Relaxed structures: Fm-3m Co2FeAl(111) on P42/nmc Nb4O5(101)

4 cells of Co2FeAl(111) on 1 of Nb4O5(101), with [1-21] along [010]; the film is strained by +2.7% and −3.9% in the plane and +0.6% along its normal. The learned potential PET-MAD placed the film on the substrate, for up to three pairs of terminations. DFT then relaxed up to 6 Å on each side of the interface, with the rest of the substrate held and the rest of the film rigid, and the same atoms of each slab alone.

The interface (16 Al, 32 Co, 16 Fe, 24 Nb and 30 O atoms), relaxed in r2SCAN+rVV10:
118
Lattice="6.6448 0 0 0 8.1972 0 0 0 38.4" pbc="T T F"
Nb 3.328 3.704 6.966
O 1.744 2.716 7.363
O 4.909 2.719 7.362
O 1.532 6.924 7.461
O 5.117 6.926 7.463
Nb 1.303 0.677 7.951
Nb 5.348 0.681 7.95
Nb 3.329 6.135 8.194
O 3.327 0.404 8.323
O 0.004 4.318 8.774
Nb 0.003 6.439 8.829
Nb 1.859 3.691 9.296
Nb 4.794 3.69 9.302
O 1.434 1.731 9.743
O 5.218 1.731 9.741
O 1.944 5.795 9.676
O 4.709 5.794 9.679
Nb 0.003 0.404 10.522
Nb 3.325 1.171 10.546
O 1.436 3.984 11.34
O 5.21 3.985 11.342
O 1.907 8.065 11.338
O 4.739 8.066 11.337
Nb 1.369 6.086 11.659
Nb 5.283 6.087 11.662
Nb 3.323 3.332 12.106
O 0 1.405 12.458
O 3.322 5.504 12.458
Nb 6.641 3.585 12.808
Nb 1.967 0.829 13.249
Nb 4.688 0.835 13.262
O 1.885 2.94 13.553
O 4.761 2.947 13.575
O 1.431 7.048 13.575
O 5.211 7.046 13.576
Nb 6.642 5.779 14.341
Nb 3.322 6.556 14.443
O 1.417 1.135 15.246
O 1.912 5.248 15.224
O 5.254 1.149 15.258
O 4.719 5.257 15.261
Nb 1.463 3.257 15.547
Nb 5.161 3.291 15.598
O 3.335 2.589 15.953
Nb 3.31 0.469 16.077
O 6.615 7.036 16.132
Nb 0.017 0.958 16.721
Nb 1.542 6.14 17.116
Nb 4.97 6.305 17.087
O 1.878 4.111 17.429
O 4.857 0.156 17.533
O 1.82 8.194 17.481
O 4.776 4.297 17.647
Nb 6.642 3.499 17.987
Fe 5.471 1.271 19.142
Fe 2.418 3.529 19.198
Fe 2.369 7.578 19.243
Fe 5.725 5.594 19.339
Co 1.137 1.515 19.788
Co 4.618 3.439 19.902
Co 1.274 5.565 19.904
Co 4.529 7.499 20.001
Al 3.402 1.429 20.709
Al 0.15 7.609 20.714
Al 0.17 3.5 20.806
Al 3.485 5.496 20.762
Co 5.671 1.434 21.545
Co 2.401 3.476 21.566
Co 2.368 7.561 21.594
Co 5.718 5.543 21.651
Fe 1.273 1.428 22.391
Fe 4.62 3.474 22.421
Fe 1.302 5.529 22.437
Fe 4.611 7.588 22.433
Co 3.508 1.438 23.2
Co 0.204 3.476 23.23
Co 3.526 5.534 23.225
Co 0.199 7.578 23.207
Al 5.755 1.43 24.041
Al 2.441 3.483 24.051
Al 5.763 5.532 24.079
Al 2.437 7.589 24.061
Co 1.361 1.436 24.872
Co 4.683 3.485 24.872
Co 1.361 5.534 24.872
Co 4.683 7.584 24.872
Fe 3.576 1.436 25.692
Fe 0.254 3.485 25.692
Fe 3.576 5.534 25.692
Fe 0.254 7.584 25.692
Co 5.791 1.436 26.512
Co 2.469 3.485 26.512
Co 5.791 5.534 26.512
Co 2.469 7.584 26.512
Al 1.361 1.436 27.331
Al 4.683 3.485 27.331
Al 1.361 5.534 27.331
Al 4.683 7.584 27.331
Co 3.576 1.436 28.151
Co 0.254 3.485 28.151
Co 3.576 5.534 28.151
Co 0.254 7.584 28.151
Fe 5.791 1.436 28.971
Fe 2.469 3.485 28.971
Fe 5.791 5.534 28.971
Fe 2.469 7.584 28.971
Co 1.361 1.436 29.791
Co 4.683 3.485 29.791
Co 1.361 5.534 29.791
Co 4.683 7.584 29.791
Al 3.576 1.436 30.611
Al 0.254 3.485 30.611
Al 3.576 5.534 30.611
Al 0.254 7.584 30.611
Co 5.791 1.436 31.43
Co 2.469 3.485 31.43
Co 5.791 5.534 31.43
Co 2.469 7.584 31.43

The slab of P42/nmc Nb4O5(101) alone (24 Nb and 30 O atoms), relaxed in r2SCAN+rVV10:
54
Lattice="6.6448 0 0 0 8.1972 0 0 0 24" pbc="T T F"
Nb 3.328 3.704 6.509
O 1.744 2.716 6.906
O 4.909 2.719 6.905
O 1.532 6.924 7.004
O 5.117 6.926 7.006
Nb 1.303 0.677 7.494
Nb 5.348 0.681 7.493
Nb 3.329 6.135 7.737
O 3.327 0.404 7.866
O 0.004 4.318 8.317
Nb 0.003 6.439 8.372
Nb 1.859 3.691 8.84
Nb 4.794 3.69 8.845
O 1.944 5.795 9.219
O 4.709 5.794 9.222
O 1.434 1.731 9.286
O 5.218 1.731 9.284
Nb 0.003 0.404 10.065
Nb 3.325 1.171 10.09
O 1.436 3.984 10.883
O 5.21 3.985 10.886
O 1.907 8.065 10.881
O 4.739 8.066 10.88
Nb 1.369 6.086 11.202
Nb 5.283 6.087 11.205
Nb 3.323 3.332 11.649
O 0 1.405 12.002
O 3.322 5.504 12.002
Nb 0.001 3.611 12.355
Nb 1.962 0.84 12.798
Nb 4.685 0.84 12.798
O 1.89 2.949 13.119
O 4.757 2.949 13.12
O 1.423 7.061 13.114
O 5.226 7.062 13.114
Nb 0.002 5.785 13.888
Nb 3.324 6.521 13.937
O 1.894 5.204 14.709
O 4.754 5.205 14.708
O 1.383 1.147 14.783
O 5.264 1.147 14.783
Nb 1.483 3.252 15.15
Nb 5.163 3.252 15.15
Nb 3.324 0.466 15.673
O 3.324 2.614 15.672
O 0.001 6.585 15.992
Nb 0.001 0.788 16.251
Nb 2.026 6.249 16.515
Nb 4.622 6.25 16.515
O 1.766 0.002 17.024
O 4.88 0.003 17.025
O 1.59 4.245 17.085
O 5.057 4.245 17.085
Nb 0.001 3.228 17.463

The strained slab of Fm-3m Co2FeAl(111) alone (16 Al, 32 Co and 16 Fe atoms), relaxed in r2SCAN+rVV10:
64
Lattice="6.6448 0 0 0 8.1972 0 0 0 25.6" pbc="T T F"
Fe 5.399 1.147 6.765
Fe 2.076 3.196 6.765
Fe 5.399 5.245 6.765
Fe 2.077 7.295 6.765
Co 1.005 1.147 7.472
Co 4.327 3.196 7.472
Co 1.005 5.245 7.472
Co 4.327 7.295 7.472
Al 3.239 1.147 8.265
Al 6.561 3.196 8.265
Al 3.239 5.246 8.265
Al 6.561 7.295 8.265
Co 5.477 1.147 9.095
Co 2.155 3.196 9.095
Co 5.477 5.246 9.095
Co 2.155 7.295 9.095
Fe 1.065 1.147 9.951
Fe 4.387 3.197 9.951
Fe 1.065 5.246 9.951
Fe 4.387 7.295 9.951
Co 3.3 1.147 10.738
Co 6.622 3.196 10.738
Co 3.3 5.246 10.738
Co 6.622 7.295 10.738
Al 5.536 1.147 11.575
Al 2.213 3.197 11.575
Al 5.536 5.246 11.575
Al 2.213 7.295 11.575
Co 1.132 1.147 12.39
Co 4.455 3.197 12.39
Co 1.132 5.246 12.39
Co 4.455 7.295 12.39
Fe 3.347 1.147 13.21
Fe 0.025 3.197 13.21
Fe 3.347 5.246 13.21
Fe 0.025 7.295 13.21
Co 5.562 1.147 14.03
Co 2.24 3.197 14.03
Co 5.562 5.246 14.03
Co 2.24 7.295 14.03
Al 1.132 1.147 14.85
Al 4.455 3.197 14.85
Al 1.132 5.246 14.85
Al 4.455 7.295 14.85
Co 3.347 1.147 15.669
Co 0.025 3.197 15.669
Co 3.347 5.246 15.669
Co 0.025 7.295 15.669
Fe 5.562 1.147 16.489
Fe 2.24 3.197 16.489
Fe 5.562 5.246 16.489
Fe 2.24 7.295 16.489
Co 1.132 1.147 17.309
Co 4.455 3.197 17.309
Co 1.132 5.246 17.309
Co 4.455 7.295 17.309
Al 3.347 1.147 18.129
Al 0.025 3.197 18.129
Al 3.347 5.246 18.129
Al 0.025 7.295 18.129
Co 5.562 1.147 18.949
Co 2.24 3.197 18.949
Co 5.562 5.246 18.949
Co 2.24 7.295 18.949

The interface (16 Al, 32 Co, 16 Fe, 24 Nb and 30 O atoms), relaxed in r2SCAN+rVV10:
118
Lattice="6.6448 0 0 0 8.1972 0 0 0 38.4" pbc="T T F"
O 0.005 6.953 6.838
Nb 0.003 0.782 7.411
Nb 1.904 6.459 7.736
Nb 4.752 6.46 7.738
O 1.861 0.4 7.821
O 4.79 0.402 7.818
O 1.435 4.536 7.821
O 5.214 4.536 7.816
Nb 3.325 4.119 8.729
Nb 0.002 3.363 8.77
O 1.924 2.764 9.553
O 4.724 2.766 9.552
O 1.438 6.83 9.612
O 5.209 6.833 9.619
Nb 1.395 0.781 9.862
Nb 5.258 0.783 9.861
Nb 3.325 6.16 10.376
O 3.324 0.185 10.653
O 0.003 4.171 10.651
Nb 0.003 6.428 11.107
Nb 1.979 3.638 11.525
Nb 4.668 3.636 11.526
O 1.414 1.677 11.811
O 5.234 1.679 11.812
O 1.891 5.762 11.82
O 4.759 5.759 11.819
Nb 0 0.39 12.652
Nb 3.322 1.133 12.658
O 1.427 3.963 13.496
O 5.226 3.954 13.491
O 4.742 8.046 13.476
O 1.899 8.055 13.486
Nb 1.338 6.085 13.799
Nb 5.311 6.072 13.799
Nb 3.32 3.281 14.256
O 0.011 1.348 14.624
O 3.323 5.513 14.648
Nb 0.012 3.59 14.969
Nb 1.943 0.807 15.446
Nb 4.715 0.779 15.401
O 1.86 2.916 15.728
O 4.788 2.876 15.669
O 5.223 7.011 15.749
O 1.418 7.026 15.754
Nb 3.312 6.329 16.493
Nb 0.004 5.7 16.565
O 1.918 5.139 17.264
O 4.718 5.142 17.281
O 5.298 1.047 17.405
O 1.453 1.069 17.428
Nb 5.266 3.273 17.651
Nb 1.336 3.24 17.775
O 3.312 2.815 17.853
Nb 3.418 0.763 18.102
Fe 6.493 0.793 19.162
Fe 6.508 5.085 19.512
Fe 3.062 6.835 19.515
Fe 3.213 2.968 19.719
Co 5.306 7.068 20.129
Co 5.494 2.909 20.151
Co 2.03 0.864 20.268
Co 2.022 4.926 20.325
Al 4.294 0.888 21.012
Al 4.31 4.959 21.006
Al 0.911 7.033 20.968
Al 1.002 2.893 21.05
Co 6.525 0.871 21.797
Co 6.526 4.956 21.862
Co 3.174 7.018 21.853
Co 3.228 2.916 21.961
Fe 2.103 0.857 22.719
Fe 5.466 2.909 22.712
Fe 2.118 4.977 22.734
Fe 5.422 7.023 22.671
Co 4.345 0.865 23.495
Co 1.032 2.921 23.519
Co 4.352 4.966 23.501
Co 1.011 7.014 23.484
Al 6.581 0.864 24.311
Al 6.583 4.972 24.342
Al 3.259 7.017 24.333
Al 3.269 2.915 24.371
Co 2.182 0.868 25.153
Co 5.504 2.918 25.153
Co 2.182 4.967 25.153
Co 5.504 7.016 25.153
Fe 4.397 0.868 25.973
Fe 1.074 2.918 25.973
Fe 4.397 4.967 25.973
Fe 1.074 7.016 25.973
Co 6.612 0.868 26.793
Co 3.289 2.918 26.793
Co 6.612 4.967 26.793
Co 3.289 7.016 26.793
Al 2.182 0.868 27.613
Al 5.504 2.918 27.613
Al 2.182 4.967 27.613
Al 5.504 7.016 27.613
Co 4.397 0.868 28.433
Co 1.074 2.918 28.433
Co 4.397 4.967 28.433
Co 1.074 7.016 28.433
Fe 6.612 0.868 29.252
Fe 3.289 2.918 29.252
Fe 6.612 4.967 29.252
Fe 3.289 7.016 29.252
Co 2.182 0.868 30.072
Co 5.504 2.918 30.072
Co 2.182 4.967 30.072
Co 5.504 7.016 30.072
Al 4.397 0.868 30.892
Al 1.074 2.918 30.892
Al 4.397 4.967 30.892
Al 1.074 7.016 30.892
Co 6.612 0.868 31.712
Co 3.289 2.918 31.712
Co 6.612 4.967 31.712
Co 3.289 7.016 31.712

The slab of P42/nmc Nb4O5(101) alone (24 Nb and 30 O atoms), relaxed in r2SCAN+rVV10:
54
Lattice="6.6448 0 0 0 8.1972 0 0 0 25.6" pbc="T T F"
O 0.005 6.953 6.98
Nb 0.003 0.782 7.553
Nb 1.904 6.459 7.879
Nb 4.752 6.46 7.881
O 1.861 0.4 7.963
O 4.79 0.402 7.961
O 1.435 4.536 7.963
O 5.214 4.536 7.958
Nb 0.002 3.363 8.912
Nb 3.325 4.119 8.871
O 1.924 2.764 9.695
O 4.724 2.766 9.694
O 1.438 6.83 9.755
O 5.209 6.833 9.762
Nb 1.395 0.781 10.004
Nb 5.258 0.783 10.003
Nb 3.325 6.16 10.519
O 3.324 0.185 10.795
O 0.003 4.171 10.794
Nb 0.003 6.428 11.25
Nb 1.979 3.638 11.667
Nb 4.668 3.636 11.669
O 1.414 1.677 11.954
O 5.234 1.679 11.954
O 1.891 5.762 11.962
O 4.759 5.759 11.961
Nb 0 0.39 12.795
Nb 3.322 1.133 12.8
O 1.444 3.967 13.632
O 5.224 3.959 13.632
O 4.732 8.025 13.611
O 1.896 8.059 13.672
Nb 5.322 6.066 13.945
Nb 1.336 6.09 13.958
Nb 3.336 3.289 14.345
O 0.013 1.367 14.728
O 3.323 5.51 14.896
Nb 0.019 3.582 15.086
Nb 4.692 0.751 15.523
Nb 1.981 0.79 15.634
O 1.901 2.904 15.831
O 4.787 2.897 15.817
O 5.178 6.944 15.887
O 1.424 7.009 15.984
Nb 6.61 5.667 16.723
Nb 3.284 6.256 16.721
O 5.34 0.981 17.407
O 4.704 5.092 17.562
Nb 1.267 3.227 17.678
O 1.821 5.162 17.673
O 1.69 1.185 17.78
Nb 5.229 3.143 17.773
Nb 3.551 0.896 18.18
O 4.344 2.341 19.317

The strained slab of Fm-3m Co2FeAl(111) alone (16 Al, 32 Co and 16 Fe atoms), relaxed in r2SCAN+rVV10:
64
Lattice="6.6448 0 0 0 8.1972 0 0 0 25.6" pbc="T T F"
Co 6.05 1.772 6.713
Co 2.728 3.821 6.713
Co 6.05 5.87 6.713
Co 2.728 7.92 6.713
Fe 1.647 1.772 7.553
Fe 4.97 3.821 7.553
Fe 1.647 5.87 7.553
Fe 4.97 7.92 7.553
Co 3.884 1.772 8.196
Co 0.561 3.821 8.196
Co 3.884 5.87 8.196
Co 0.561 7.92 8.196
Al 6.118 1.772 9.114
Al 2.796 3.821 9.114
Al 6.118 5.87 9.114
Al 2.796 7.92 9.114
Co 1.716 1.772 9.929
Co 5.039 3.821 9.929
Co 1.716 5.87 9.929
Co 5.039 7.92 9.929
Fe 3.949 1.772 10.749
Fe 0.627 3.821 10.749
Fe 3.949 5.87 10.749
Fe 0.627 7.92 10.749
Co 6.182 1.772 11.555
Co 2.86 3.821 11.555
Co 6.182 5.87 11.555
Co 2.86 7.92 11.555
Al 1.784 1.772 12.39
Al 5.107 3.821 12.39
Al 1.784 5.87 12.39
Al 5.107 7.92 12.39
Co 3.999 1.772 13.21
Co 0.677 3.821 13.21
Co 3.999 5.87 13.21
Co 0.677 7.92 13.21
Fe 6.214 1.772 14.03
Fe 2.892 3.821 14.03
Fe 6.214 5.87 14.03
Fe 2.892 7.92 14.03
Co 1.784 1.772 14.85
Co 5.107 3.821 14.85
Co 1.784 5.87 14.85
Co 5.107 7.92 14.85
Al 3.999 1.772 15.669
Al 0.677 3.821 15.669
Al 3.999 5.87 15.669
Al 0.677 7.92 15.669
Co 6.214 1.772 16.489
Co 2.892 3.821 16.489
Co 6.214 5.87 16.489
Co 2.892 7.92 16.489
Fe 1.784 1.772 17.309
Fe 5.107 3.821 17.309
Fe 1.784 5.87 17.309
Fe 5.107 7.92 17.309
Co 3.999 1.772 18.129
Co 0.677 3.821 18.129
Co 3.999 5.87 18.129
Co 0.677 7.92 18.129
Al 6.214 1.772 18.949
Al 2.892 3.821 18.949
Al 6.214 5.87 18.949
Al 2.892 7.92 18.949
